Relaxed structures from a DFT study of an O vacancy near the interface of SiO2 on Si0.5Ge0.5(001) strained to Si

They can include metastable forms and reference structures, such as a clean host or a free molecule. Learned potentials proposed many of the starting structures, and made any amorphous part.

A periodic cell (Ge44H6O68Si89, charge +2), relaxed in r2SCAN:
207
Lattice="10.8886 0 0 0 10.8886 0 0.5626 0.159 30.5215" pbc="T T T"
O 8.402 2.633 0.266
O 3.015 8.14 0.266
Si 4.457 4.049 0.626
Si 1.34 1.218 0.718
Si 9.154 9.061 0.724
Si 4.061 9.377 0.696
Si 7.313 1.488 0.761
Si 7.531 7.293 0.75
Si 9.441 3.749 0.899
Si 1.98 7.132 1.015
Si 2.917 5.25 1.971
Si 8.33 5.474 2.033
Ge 0.146 8.216 2
Ge 5.705 8.222 1.981
Si 2.854 10.895 2.028
Ge 5.772 2.743 2.068
Si 8.322 10.778 2.117
Ge 0.143 2.615 2.188
Ge 4.26 6.783 3.345
Ge 4.249 1.385 3.403
Si 1.54 4.041 3.466
Si 7.034 4.139 3.497
Ge 9.734 6.757 3.467
Si 6.94 9.541 3.528
Si 1.539 9.568 3.461
Ge 9.633 1.256 3.565
Si 2.919 2.742 4.843
Si 2.895 8.17 4.779
Si 8.348 8.178 4.835
Si 8.338 2.748 4.878
Ge 0.196 5.385 4.9
Ge 5.589 5.408 4.88
Ge 0.161 10.809 4.947
Ge 5.566 10.882 4.896
Si 4.187 9.501 6.247
Ge 1.571 1.366 6.264
Ge 6.988 1.383 6.277
Si 9.681 4.046 6.287
Si 4.213 4.075 6.28
Ge 1.595 6.809 6.251
Ge 7.002 6.819 6.255
Si 9.647 9.476 6.305
Si 8.321 5.389 7.649
Ge 0.181 2.73 7.697
Ge 5.612 2.761 7.69
Si 2.892 5.417 7.679
Ge 0.177 8.164 7.677
Ge 5.602 8.204 7.665
Si 2.863 10.836 7.657
Si 8.316 10.855 7.67
Ge 4.195 1.352 9.039
Ge 9.652 1.34 9.094
Si 1.565 4.078 9.082
Si 7.002 4.09 9.091
Ge 4.227 6.804 9.091
Ge 9.665 6.761 9.052
Si 1.534 9.521 9.08
Si 6.97 9.546 9.078
Si 8.317 8.165 10.417
Si 2.903 2.74 10.471
Si 8.324 2.747 10.497
Ge 5.622 5.414 10.501
Ge 11.047 5.375 10.476
Si 2.874 8.203 10.48
Ge 11.045 10.839 10.504
Ge 5.57 10.888 10.47
Si 9.613 9.477 11.837
Ge 1.577 1.357 11.878
Ge 6.925 1.404 11.894
Si 4.235 4.07 11.889
Si 9.678 4.062 11.906
Ge 1.552 6.777 11.866
Ge 7.024 6.814 11.891
Si 4.186 9.57 11.879
Ge 10.973 8.112 13.229
Ge 5.6 8.243 13.218
Si 8.232 10.805 13.184
Ge 11.085 2.727 13.288
Si 2.918 5.408 13.274
Si 8.357 5.414 13.305
Si 2.88 10.887 13.342
Ge 5.574 2.795 13.393
Ge 9.612 1.248 14.514
Ge 4.273 6.853 14.635
Si 1.472 9.441 14.569
Si 1.602 4.076 14.678
Si 6.929 9.543 14.68
Ge 4.183 1.399 14.839
Si 7.032 4.149 14.758
Ge 9.656 6.776 14.778
Si 10.945 10.719 15.868
Si 8.389 2.662 15.979
Si 2.818 8.173 15.985
Ge 11.141 5.39 16.114
Ge 5.815 5.708 16.123
Si 8.28 8.242 16.083
Si 3.028 2.988 16.243
Ge 5.634 10.892 16.18
O 1.094 0.891 16.564
Si 10.094 3.608 17.26
Si 7.33 1.163 17.425
Si 4.238 4.599 17.371
Si 1.845 6.586 17.413
Si 3.989 9.625 17.364
Si 9.453 9.754 17.381
Si 0.809 1.992 17.72
O 2.306 2.639 17.733
Ge 6.938 7.197 17.755
O 3.079 5.634 17.926
O 8.422 10.926 17.923
H 3.073 10.582 18.044
O 5.025 3.969 18.648
H 9.672 3.987 18.62
O 6.82 1.998 18.731
O 1.135 7.216 18.736
O 10.013 8.966 18.709
Si 5.348 8.579 18.893
O 11.197 1.171 19.028
Si 6.345 3.402 19.377
O 7.567 4.475 19.396
O 9.611 6.409 19.443
Si 10.65 7.665 19.447
Si 8.023 6.034 19.589
O 5.967 9.85 19.762
O 4.725 7.554 20.026
Si 10.912 1.221 20.613
O 5.888 3.11 20.889
O 9.326 1.169 21.011
O 11.034 8.12 20.956
O 0.654 2.605 21.131
O 7.712 6.375 21.163
O 4.661 0.8 21.309
Si 5.648 10.412 21.252
O 0.696 10.772 21.254
O 3.264 2.993 21.426
Si 4.533 7.685 21.629
Si 4.715 2.368 21.704
O 1.58 4.969 21.863
Si 10.933 9.432 21.891
O 7.035 10.897 21.916
Si 1.787 3.348 21.991
O 3.01 7.287 22.003
Si 8.6 0.249 22.137
O 4.925 9.201 22.069
O 9.356 9.709 22.177
O 5.479 6.655 22.44
Si 6.996 6.142 22.588
Si 2.306 6.07 22.793
O 7.024 4.594 23.093
O 5.152 2.615 23.256
O 0.785 9.158 23.3
O 1.565 2.813 23.505
O 8.769 0.963 23.59
O 3.445 5.239 23.602
O 7.693 7.051 23.748
O 1.315 6.66 23.925
Si 6.198 3.567 24.04
H 2.155 3.148 24.185
Si 0.667 8.04 24.446
O 10.021 7.719 24.785
O 7.169 2.601 24.904
Si 8.026 1.24 24.977
O 5.399 4.468 25.132
Si 3.936 5.133 25.117
Si 8.534 7.265 25.087
O 7.149 10.83 25.422
O 2.847 4.119 25.8
O 3.974 6.575 25.835
O 1.357 8.572 25.795
O 8.583 5.789 25.86
O 9.175 1.57 26.104
O 7.915 8.36 26.115
O 5.404 8.833 26.205
H 2.825 10.572 26.327
Si 6.851 9.559 26.392
O 0.815 2.511 26.506
Si 4.514 7.662 26.903
Si 2.145 9.416 26.918
Si 2.073 3.417 27
Si 10.248 2.141 27.105
Si 8.788 5.279 27.341
O 9.741 3.757 27.626
O 3.241 8.396 27.588
O 3.068 2.51 27.878
O 5.102 4.144 27.89
O 1.428 4.603 27.936
O 6.933 10.152 27.906
O 5.399 6.823 27.992
O 1.108 9.948 28.049
O 9.995 6.063 28.119
O 5.408 1.439 28.22
O 7.467 5.14 28.189
O 10.414 1.186 28.384
Si 4.532 2.757 28.527
Si 5.898 5.396 28.548
Si 10.872 4.777 28.566
Si 6.206 0.233 28.977
Si 11.063 10.736 29.094
O 9.931 9.729 29.675
H 7.766 7.187 29.848
O 5.16 10.233 29.84
O 7.304 0.936 29.924
O 4.456 3.047 30.12
O 10.846 4.472 30.103
H 2.424 2.279 30.216
O 5.741 5.325 30.16
O 0.975 0.301 30.412

A periodic cell (Ge44H6O68Si89, charge +2), relaxed in r2SCAN:
207
Lattice="10.8886 0 0 0 10.8886 0 0.5626 0.159 30.5215" pbc="T T T"
O 2.757 8.067 0.016
O 8.386 2.67 0.229
Si 1.572 6.926 0.367
Si 3.839 9.222 0.509
Si 4.396 4.145 0.581
Si 1.301 1.204 0.66
Si 7.282 1.547 0.735
Si 7.456 7.332 0.725
Si 9.099 9.091 0.69
Si 9.452 3.778 0.844
Si 2.748 5.362 1.804
Ge 0.094 8.134 1.853
Ge 5.55 8.187 1.885
Si 2.783 10.81 1.943
Ge 5.692 2.78 2.023
Si 8.259 5.471 1.98
Si 8.262 10.802 2.095
Ge 0.093 2.578 2.163
Ge 4.152 6.724 3.248
Ge 4.192 1.336 3.295
Si 1.513 4.045 3.347
Si 1.45 9.47 3.331
Si 6.983 4.126 3.446
Ge 9.678 6.76 3.383
Si 6.828 9.523 3.416
Ge 9.601 1.228 3.535
Si 2.839 8.134 4.715
Si 2.866 2.719 4.755
Si 8.293 2.734 4.846
Ge 0.149 5.364 4.814
Ge 5.514 5.411 4.804
Si 8.267 8.166 4.757
Ge 5.505 10.868 4.838
Ge 0.131 10.736 4.882
Ge 1.521 1.328 6.173
Ge 6.931 1.357 6.218
Si 4.167 4.049 6.196
Si 9.645 4.043 6.223
Ge 1.536 6.777 6.183
Ge 6.941 6.794 6.184
Si 4.127 9.481 6.173
Si 9.58 9.452 6.233
Ge 5.558 2.746 7.645
Ge 11.027 2.703 7.641
Si 2.847 5.39 7.631
Si 8.28 5.386 7.606
Ge 11.01 8.136 7.628
Ge 5.546 8.186 7.617
Si 2.821 10.822 7.617
Si 8.268 10.839 7.634
Ge 4.155 1.336 8.997
Ge 9.612 1.327 9.045
Si 1.524 4.046 9.027
Si 6.961 4.071 9.034
Ge 9.623 6.744 9.016
Ge 4.18 6.783 9.038
Si 1.485 9.5 9.022
Si 6.922 9.52 9.029
Si 8.275 8.149 10.401
Ge 5.534 10.872 10.448
Si 2.865 2.722 10.454
Si 8.282 2.734 10.474
Ge 5.588 5.401 10.473
Ge 11.018 5.361 10.451
Si 2.831 8.184 10.455
Ge 11.008 10.824 10.475
Ge 1.522 6.757 11.842
Si 9.579 9.464 11.811
Si 4.149 9.554 11.848
Ge 1.54 1.335 11.851
Ge 6.89 1.387 11.87
Si 9.643 4.05 11.874
Si 4.205 4.055 11.86
Ge 6.985 6.798 11.87
Ge 10.945 8.103 13.222
Ge 5.566 8.233 13.221
Si 8.202 10.79 13.182
Ge 11.05 2.711 13.28
Si 2.901 5.4 13.269
Si 8.329 5.403 13.301
Si 2.851 10.874 13.338
Ge 5.544 2.781 13.388
Ge 9.579 1.237 14.508
Ge 4.252 6.839 14.643
Si 1.45 9.43 14.566
Si 1.578 4.064 14.656
Si 6.9 9.531 14.685
Ge 4.156 1.381 14.834
Si 7.002 4.142 14.754
Ge 9.629 6.77 14.769
Si 10.922 10.717 15.873
Si 8.36 2.651 15.982
Si 2.796 8.163 15.996
Ge 11.123 5.38 16.106
Ge 5.813 5.714 16.148
Si 8.257 8.23 16.101
Si 3.015 2.992 16.238
Ge 5.604 10.879 16.206
O 1.062 0.907 16.548
Si 10.063 3.611 17.255
Si 4.231 4.595 17.385
Si 1.823 6.574 17.422
Si 3.975 9.589 17.397
Si 9.435 9.748 17.393
Si 7.306 1.165 17.452
Si 0.788 2 17.722
O 2.284 2.649 17.714
Ge 6.957 7.176 17.807
O 3.062 5.626 17.922
O 8.403 10.923 17.92
H 3.048 10.549 18.061
H 9.633 4.008 18.606
O 5.022 3.963 18.651
O 1.107 7.204 18.733
O 9.995 8.95 18.704
O 6.813 2.011 18.75
Si 5.364 8.561 18.934
O 11.191 1.191 19.027
Si 6.329 3.406 19.422
O 7.553 4.48 19.438
O 9.604 6.413 19.497
Si 10.642 7.671 19.479
Si 8.028 6.021 19.707
O 5.963 9.868 19.743
O 4.826 7.521 20.084
Si 10.939 1.255 20.628
O 5.861 3.127 20.921
O 9.356 1.208 21.01
O 11.054 8.159 20.957
O 0.704 2.634 21.119
Si 5.675 10.434 21.249
O 0.732 10.801 21.236
O 4.672 0.806 21.288
O 7.764 6.319 21.289
O 3.272 2.984 21.538
Si 4.612 7.689 21.694
Si 4.725 2.352 21.77
O 1.613 5.003 21.866
Si 10.969 9.473 21.905
O 7.074 10.923 21.864
O 3.079 7.296 22.007
Si 8.627 0.295 22.15
Si 1.788 3.383 22.051
O 4.974 9.224 22.075
O 9.395 9.758 22.184
O 5.568 6.715 22.55
Si 7.05 6.106 22.742
Si 2.347 6.095 22.807
O 6.985 4.543 23.173
O 5.219 2.513 23.304
O 0.858 9.2 23.283
O 8.769 1.029 23.575
O 1.474 2.881 23.553
O 3.483 5.251 23.598
O 1.353 6.707 23.917
O 7.78 6.909 23.946
Si 6.199 3.498 24.142
H 1.895 3.305 24.307
Si 0.718 8.093 24.447
O 10.064 7.83 24.761
Si 8.149 1.269 25.039
O 7.203 2.58 25.008
Si 3.932 5.181 25.137
O 5.315 4.361 25.192
Si 8.673 7.232 25.256
O 7.304 10.831 25.482
O 4.121 6.654 25.759
O 1.438 8.623 25.776
O 2.719 4.38 25.861
O 9.383 1.578 26.042
O 8.921 5.873 26.123
O 8.005 8.359 26.219
O 5.493 8.885 26.226
Si 6.956 9.57 26.442
H 2.857 10.635 26.409
O 0.816 2.819 26.762
Si 4.606 7.696 26.894
Si 2.192 9.442 26.939
Si 10.216 2.321 27.199
Si 2.103 3.695 27.18
O 9.447 3.686 27.644
Si 9.12 5.281 27.615
O 3.303 8.407 27.563
O 3.223 2.704 27.788
O 5.479 4.138 27.931
O 5.457 6.837 27.993
O 6.981 10.157 27.963
O 1.113 9.909 28.069
O 5.415 1.433 28.236
O 1.795 4.874 28.259
O 10.407 1.2 28.373
O 7.718 5.471 28.406
O 10.338 6.115 28.354
Si 4.667 2.843 28.48
Si 6.118 5.483 28.593
Si 6.163 0.205 28.985
Si 11.027 10.748 29.045
Si 0.766 5.666 29.235
O 9.886 9.743 29.646
H 7.724 7.288 29.817
O 5.067 10.168 29.763
O 7.214 0.89 30.006
O 4.46 3.132 30.071
H 2.442 2.256 30.176
O 5.778 5.409 30.198
O 11.03 4.56 30.259
O 0.935 0.278 30.393

A periodic cell (Ge44H6O68Si89, charge +1, net moment 1 μB), relaxed in r2SCAN:
207
Lattice="10.8886 0 0 0 10.8886 0 0.5626 0.159 30.5215" pbc="T T T"
O 2.994 8.163 0.206
O 8.402 2.635 0.283
Si 1.844 7.041 0.621
Si 1.336 1.212 0.731
Si 4.402 4.09 0.665
Si 9.162 9.051 0.746
Si 4.029 9.346 0.693
Si 7.301 1.499 0.777
Si 7.519 7.302 0.765
Si 9.44 3.748 0.92
Si 2.868 5.361 1.945
Ge 0.18 8.165 1.927
Si 8.325 5.477 2.04
Ge 5.682 8.212 1.989
Si 2.845 10.874 2.033
Ge 5.75 2.758 2.066
Si 8.312 10.776 2.119
Ge 0.151 2.62 2.203
Ge 4.242 1.375 3.397
Si 1.567 4.066 3.442
Ge 4.266 6.749 3.352
Ge 9.752 6.771 3.444
Si 1.515 9.515 3.42
Si 7.037 4.127 3.5
Si 6.932 9.533 3.523
Ge 9.643 1.241 3.563
Si 2.92 2.747 4.83
Si 2.902 8.155 4.755
Si 8.354 8.174 4.824
Si 8.347 2.736 4.872
Ge 0.198 5.38 4.88
Ge 5.599 5.412 4.874
Ge 0.175 10.781 4.927
Ge 5.563 10.876 4.892
Ge 1.574 1.354 6.241
Ge 1.598 6.803 6.236
Si 4.181 9.49 6.234
Ge 6.989 1.376 6.27
Si 9.688 4.044 6.275
Si 4.224 4.071 6.271
Ge 7.018 6.807 6.251
Si 9.65 9.472 6.296
Si 8.335 5.388 7.644
Ge 5.605 8.196 7.648
Si 2.868 10.833 7.645
Ge 0.186 2.721 7.68
Ge 5.614 2.757 7.681
Si 2.896 5.411 7.666
Ge 0.182 8.156 7.665
Si 8.319 10.85 7.662
Ge 4.204 1.344 9.032
Ge 9.678 6.753 9.05
Ge 9.658 1.336 9.084
Si 1.57 4.067 9.069
Si 7.011 4.084 9.081
Ge 4.231 6.798 9.079
Si 1.539 9.516 9.069
Si 6.973 9.536 9.067
Si 8.324 8.158 10.407
Si 2.911 2.734 10.46
Si 8.33 2.744 10.489
Ge 5.628 5.409 10.489
Ge 11.059 5.37 10.47
Si 2.881 8.198 10.471
Ge 11.051 10.834 10.493
Ge 5.576 10.88 10.461
Si 9.619 9.472 11.828
Ge 1.583 1.352 11.869
Ge 6.933 1.397 11.886
Si 4.241 4.066 11.88
Si 9.685 4.059 11.899
Ge 1.562 6.77 11.86
Ge 7.029 6.809 11.882
Si 4.192 9.565 11.872
Ge 10.98 8.109 13.221
Ge 5.607 8.239 13.211
Si 8.241 10.8 13.179
Ge 11.092 2.723 13.279
Si 2.928 5.404 13.27
Si 8.362 5.411 13.298
Si 2.886 10.883 13.335
Ge 5.58 2.79 13.383
Ge 9.622 1.244 14.509
Ge 4.281 6.85 14.632
Si 1.478 9.438 14.565
Si 1.609 4.072 14.673
Si 6.934 9.539 14.674
Ge 4.188 1.398 14.833
Si 7.037 4.145 14.751
Ge 9.661 6.774 14.771
Si 10.95 10.715 15.865
Si 8.395 2.658 15.97
Si 2.824 8.17 15.983
Ge 11.148 5.388 16.108
Ge 5.821 5.703 16.122
Si 8.283 8.237 16.081
Si 3.033 2.985 16.239
Ge 5.641 10.892 16.174
O 1.096 0.88 16.577
Si 10.097 3.607 17.254
Si 7.338 1.163 17.419
Si 4.243 4.596 17.368
Si 1.85 6.583 17.41
Si 3.997 9.624 17.36
Si 9.455 9.75 17.374
Si 0.812 1.992 17.721
O 2.309 2.638 17.732
Ge 6.942 7.194 17.759
O 3.084 5.631 17.927
O 8.429 10.924 17.923
H 3.082 10.579 18.046
H 9.673 3.985 18.614
O 6.83 2.001 18.728
O 5.03 3.969 18.65
O 1.138 7.211 18.736
O 10.017 8.965 18.706
Si 5.353 8.58 18.893
O 11.202 1.182 19.039
Si 6.35 3.401 19.377
O 7.57 4.477 19.41
Si 10.654 7.666 19.445
O 9.614 6.41 19.453
Si 8.026 6.038 19.599
O 5.972 9.85 19.767
O 4.723 7.561 20.029
Si 10.914 1.228 20.621
O 5.891 3.102 20.887
O 9.329 1.178 21.022
O 11.039 8.126 20.954
O 0.656 2.61 21.145
O 7.723 6.377 21.178
O 4.658 0.799 21.311
Si 5.651 10.415 21.255
O 0.696 10.777 21.262
O 3.265 2.997 21.421
Si 4.536 7.688 21.632
Si 4.715 2.369 21.703
O 1.586 4.974 21.875
Si 10.931 9.434 21.893
O 7.035 10.908 21.92
Si 1.794 3.353 22
O 3.013 7.292 22.01
Si 8.601 0.254 22.146
O 4.931 9.204 22.074
O 9.353 9.711 22.172
O 5.481 6.655 22.436
Si 6.997 6.142 22.599
Si 2.311 6.076 22.806
O 7.018 4.591 23.095
O 5.146 2.618 23.255
O 0.777 9.159 23.304
O 1.581 2.813 23.513
O 8.777 0.959 23.601
O 3.45 5.247 23.613
O 7.679 7.044 23.772
O 1.318 6.668 23.934
Si 6.192 3.566 24.045
H 2.147 3.167 24.204
Si 0.658 8.043 24.455
O 10.011 7.712 24.775
O 7.166 2.596 24.898
Si 8.031 1.242 24.99
O 5.395 4.464 25.138
Si 3.934 5.134 25.133
Si 8.528 7.264 25.11
O 7.153 10.83 25.426
O 2.838 4.12 25.801
O 3.977 6.577 25.843
O 1.337 8.58 25.805
O 8.585 5.796 25.89
O 9.173 1.59 26.111
O 7.92 8.372 26.128
O 5.407 8.833 26.209
H 2.807 10.576 26.324
Si 6.848 9.567 26.409
O 0.807 2.521 26.519
Si 4.513 7.668 26.915
Si 2.131 9.424 26.929
Si 2.066 3.428 27.014
Si 10.241 2.156 27.128
Si 8.785 5.281 27.374
O 9.74 3.771 27.642
O 3.236 8.406 27.58
O 3.061 2.523 27.887
O 5.089 4.158 27.904
O 1.423 4.626 27.929
O 6.921 10.174 27.912
O 5.399 6.831 28
O 9.986 6.075 28.149
O 1.096 9.961 28.053
O 5.394 1.456 28.25
O 7.455 5.141 28.204
O 10.403 1.187 28.392
Si 4.518 2.776 28.558
Si 10.882 4.803 28.594
Si 5.887 5.404 28.577
Si 6.199 0.247 29.002
Si 11.046 10.734 29.112
O 9.915 9.727 29.683
O 7.313 0.954 29.924
H 7.754 7.189 29.863
O 5.169 10.242 29.864
O 4.424 3.08 30.14
O 10.854 4.45 30.116
H 2.416 2.263 30.219
O 5.726 5.337 30.181
O 0.961 0.303 30.422

A periodic cell (Ge44H6O68Si89, charge +1, net moment 1 μB), relaxed in r2SCAN:
207
Lattice="10.8886 0 0 0 10.8886 0 0.5626 0.159 30.5215" pbc="T T T"
O 2.764 8.061 0.019
O 8.39 2.664 0.229
Si 1.578 6.923 0.388
Si 3.844 9.217 0.527
Si 4.401 4.138 0.602
Si 1.308 1.206 0.68
Si 7.285 1.544 0.75
Si 7.463 7.332 0.739
Si 9.105 9.087 0.707
Si 9.453 3.772 0.855
Si 2.751 5.354 1.812
Ge 0.099 8.131 1.864
Ge 5.554 8.184 1.895
Ge 5.701 2.777 2.035
Si 8.265 5.466 1.984
Si 2.786 10.804 1.952
Si 8.262 10.799 2.1
Ge 0.089 2.575 2.174
Ge 4.197 1.331 3.307
Ge 4.157 6.717 3.26
Si 1.456 9.466 3.348
Si 1.514 4.039 3.361
Ge 9.682 6.753 3.395
Si 6.832 9.519 3.429
Si 6.991 4.125 3.461
Ge 9.601 1.219 3.551
Si 2.845 8.13 4.716
Si 2.87 2.714 4.757
Si 8.299 2.729 4.849
Ge 0.151 5.359 4.821
Ge 5.517 5.402 4.81
Si 8.271 8.162 4.759
Ge 5.508 10.863 4.845
Ge 0.132 10.732 4.889
Ge 1.526 1.326 6.182
Ge 6.936 1.356 6.227
Si 4.168 4.041 6.208
Si 9.648 4.036 6.234
Ge 1.541 6.776 6.19
Ge 6.944 6.79 6.191
Si 9.582 9.445 6.243
Si 4.129 9.475 6.184
Ge 0.143 2.699 7.642
Ge 5.562 2.741 7.647
Si 2.848 5.385 7.629
Si 8.281 5.38 7.604
Ge 11.012 8.132 7.628
Ge 5.552 8.182 7.617
Si 2.822 10.818 7.614
Si 8.27 10.833 7.632
Ge 4.158 1.328 9.001
Ge 9.615 1.32 9.048
Si 1.527 4.043 9.034
Si 6.964 4.067 9.041
Ge 9.626 6.737 9.019
Ge 4.183 6.777 9.04
Si 1.488 9.496 9.027
Si 6.926 9.517 9.035
Si 2.869 2.718 10.446
Ge 11.018 5.354 10.447
Si 8.28 8.144 10.394
Si 2.836 8.181 10.446
Ge 5.536 10.867 10.444
Si 8.287 2.73 10.467
Ge 5.589 5.395 10.468
Ge 11.009 10.819 10.472
Ge 1.524 6.754 11.839
Si 4.152 9.547 11.848
Si 9.581 9.459 11.811
Ge 1.544 1.332 11.851
Ge 6.896 1.381 11.869
Si 4.207 4.049 11.86
Si 9.646 4.043 11.876
Ge 6.989 6.794 11.867
Ge 10.95 8.1 13.213
Ge 5.571 8.228 13.209
Si 8.205 10.785 13.176
Ge 11.054 2.708 13.27
Si 2.902 5.396 13.258
Si 8.33 5.398 13.291
Si 2.853 10.869 13.328
Ge 5.548 2.776 13.379
Ge 9.586 1.23 14.504
Ge 4.257 6.834 14.634
Si 1.451 9.425 14.562
Si 1.581 4.061 14.652
Si 7.005 4.135 14.747
Si 6.901 9.525 14.68
Ge 4.16 1.376 14.829
Ge 9.631 6.765 14.761
Si 10.925 10.71 15.867
Si 8.362 2.645 15.971
Si 2.8 8.157 15.985
Ge 11.124 5.377 16.094
Ge 5.815 5.705 16.136
Si 8.26 8.223 16.089
Si 3.017 2.986 16.224
Ge 5.607 10.873 16.197
O 1.067 0.889 16.561
Si 10.067 3.605 17.243
Si 7.309 1.159 17.441
Si 4.233 4.589 17.371
Si 1.826 6.568 17.408
Si 3.978 9.581 17.391
Si 9.434 9.742 17.379
Si 0.792 1.999 17.715
O 2.288 2.647 17.707
Ge 6.957 7.171 17.797
O 3.064 5.619 17.916
O 8.407 10.918 17.917
H 3.053 10.537 18.062
O 5.022 3.959 18.644
H 9.635 4.002 18.594
O 6.817 2.005 18.745
O 1.111 7.196 18.725
O 9.996 8.946 18.697
Si 5.367 8.553 18.925
O 11.201 1.206 19.037
Si 6.33 3.401 19.41
O 7.554 4.476 19.44
O 9.605 6.408 19.496
Si 10.644 7.665 19.465
Si 8.026 6.021 19.697
O 5.969 9.857 19.745
O 4.829 7.517 20.085
Si 10.941 1.255 20.631
O 5.86 3.122 20.912
O 11.058 8.154 20.947
O 9.356 1.203 21.013
O 0.698 2.628 21.149
Si 5.678 10.426 21.245
O 0.731 10.796 21.237
O 4.675 0.799 21.286
O 7.768 6.314 21.286
O 3.273 2.975 21.542
Si 4.618 7.684 21.692
Si 4.73 2.347 21.764
O 1.617 4.995 21.88
Si 10.969 9.464 21.895
O 7.073 10.917 21.868
O 3.085 7.288 22.012
Si 8.628 0.285 22.148
Si 1.793 3.375 22.066
O 4.975 9.22 22.076
O 9.394 9.746 22.176
O 5.575 6.713 22.552
Si 7.057 6.104 22.738
Si 2.355 6.09 22.815
O 6.989 4.54 23.171
O 5.226 2.509 23.298
O 0.854 9.192 23.276
O 8.776 1.01 23.578
O 1.494 2.877 23.573
O 3.49 5.247 23.608
O 1.36 6.706 23.924
O 7.788 6.902 23.946
Si 6.205 3.493 24.137
H 1.911 3.31 24.324
Si 0.721 8.092 24.448
O 10.069 7.824 24.766
Si 8.156 1.262 25.041
O 7.212 2.574 24.999
Si 3.94 5.173 25.147
O 5.322 4.35 25.192
Si 8.675 7.227 25.261
O 7.306 10.828 25.489
O 4.132 6.646 25.766
O 1.444 8.632 25.77
O 2.727 4.372 25.87
O 9.392 1.576 26.039
O 8.923 5.871 26.13
O 8.007 8.358 26.218
O 5.496 8.88 26.234
H 2.867 10.631 26.42
Si 6.958 9.568 26.453
O 0.821 2.818 26.77
Si 4.611 7.69 26.905
Si 2.195 9.44 26.945
Si 10.221 2.317 27.205
Si 2.108 3.693 27.194
O 9.446 3.681 27.641
Si 9.124 5.277 27.624
O 3.302 8.398 27.562
O 3.228 2.702 27.799
O 5.48 4.136 27.936
O 5.463 6.832 28.001
O 6.983 10.156 27.97
O 1.111 9.906 28.067
O 5.417 1.427 28.239
O 1.798 4.877 28.264
O 10.406 1.191 28.37
O 7.719 5.465 28.409
O 10.344 6.108 28.358
Si 4.673 2.838 28.494
Si 6.121 5.477 28.607
Si 6.165 0.202 28.999
Si 11.032 10.745 29.055
Si 0.769 5.663 29.253
O 9.896 9.741 29.658
H 7.73 7.291 29.83
O 5.07 10.162 29.77
O 7.216 0.892 30.011
O 4.475 3.126 30.081
H 2.453 2.265 30.205
O 5.781 5.402 30.206
O 11.027 4.545 30.257
O 0.952 0.286 30.387
